Relaxed structures: GaAs/Al0.75Ga0.25As0.6875Sb0.3125 on GaAs(001)

Each layer is strained to the substrate's lattice, and an alloy is one quasirandom cell.

A superlattice of the two layers (Al19As42Ga29Sb6), relaxed in r2SCAN:
96
Lattice="7.9917 0 0 0 7.9917 0 0 0 34.8468" pbc="T T T"
Ga 4.003 3.986 0.642
Ga 4.028 0.011 0.674
Ga 7.971 0.001 0.695
Ga 7.988 3.995 0.66
As 2.008 0.005 2.077
As 5.994 0.005 2.125
As 2.004 3.992 2.07
As 5.991 3.992 2.084
Ga 2.002 1.999 3.504
Ga 5.994 2.007 3.523
Ga 2.004 5.993 3.496
Ga 5.991 5.985 3.515
As 0.006 2.002 4.931
As 3.994 2.002 4.935
As 0.006 5.991 4.924
As 3.994 5.991 4.932
Ga 0.002 7.991 6.347
Ga 3.996 0 6.351
Ga 0.003 3.998 6.351
Ga 3.995 3.997 6.356
As 1.998 0 7.773
As 5.996 0 7.773
As 1.998 3.997 7.773
As 5.996 3.997 7.774
Ga 1.997 2 9.191
Ga 5.995 1.998 9.198
Ga 1.998 5.992 9.192
Ga 5.994 5.994 9.199
As 0.005 2.002 10.617
As 3.991 2.002 10.615
As 0.005 5.991 10.616
As 3.991 5.991 10.616
Ga 0.012 0 12.03
Ga 3.984 0.001 12.03
Ga 0.001 3.997 12.046
Ga 3.994 3.996 12.044
As 5.995 0 13.42
As 1.998 0 13.473
As 1.998 3.997 13.477
As 5.992 3.998 13.464
Ga 1.997 1.998 14.903
Ga 5.994 1.973 14.853
Ga 1.996 5.995 14.905
Ga 5.992 6.021 14.857
As 4.021 1.983 16.302
As 7.965 1.981 16.306
As 4.02 6.01 16.307
As 7.965 6.014 16.313
Al 4.101 3.994 17.692
Al 7.89 3.994 17.693
Ga 4.009 0.003 17.76
Al 7.972 0.006 17.765
As 1.995 0.007 19.172
As 5.989 0.006 19.223
Sb 2.004 3.988 19.215
As 5.992 3.991 19.235
Al 2.006 1.877 20.731
Al 5.979 1.991 20.678
Al 5.987 6.002 20.657
Al 1.997 6.113 20.703
As 7.983 1.958 22.112
As 3.992 6.029 22.104
As 7.986 6.033 22.095
As 3.996 1.964 22.158
Al 0.085 4.002 23.465
Ga 3.918 4.025 23.522
Ga 4.007 7.961 23.615
Al 7.985 7.984 23.577
As 1.97 4.027 25.013
As 1.978 7.97 25.025
As 6.017 7.952 25.018
Sb 6.011 4.015 25.051
Al 1.993 2.005 26.409
Al 5.987 1.856 26.5
Al 1.901 5.999 26.509
Ga 6.067 6.103 26.604
Sb 0.014 1.966 28.102
Sb 3.975 1.961 28.114
As 0.013 6.047 28.094
Sb 3.976 6.022 28.113
Al 7.896 4.108 29.577
Al 4.125 3.993 29.709
Al 0.02 7.902 29.712
Ga 3.962 7.985 29.801
Sb 1.978 4.013 31.162
As 6.046 4.015 31.185
As 1.965 7.968 31.22
As 6.013 7.974 31.164
Al 6.023 1.987 32.597
Al 5.999 6.006 32.631
Al 1.977 1.911 32.7
Al 2.001 6.074 32.74
As 4.025 1.983 34.049
As 7.968 1.979 34.098
As 4.027 6.01 34.096
As 7.968 6.012 34.105
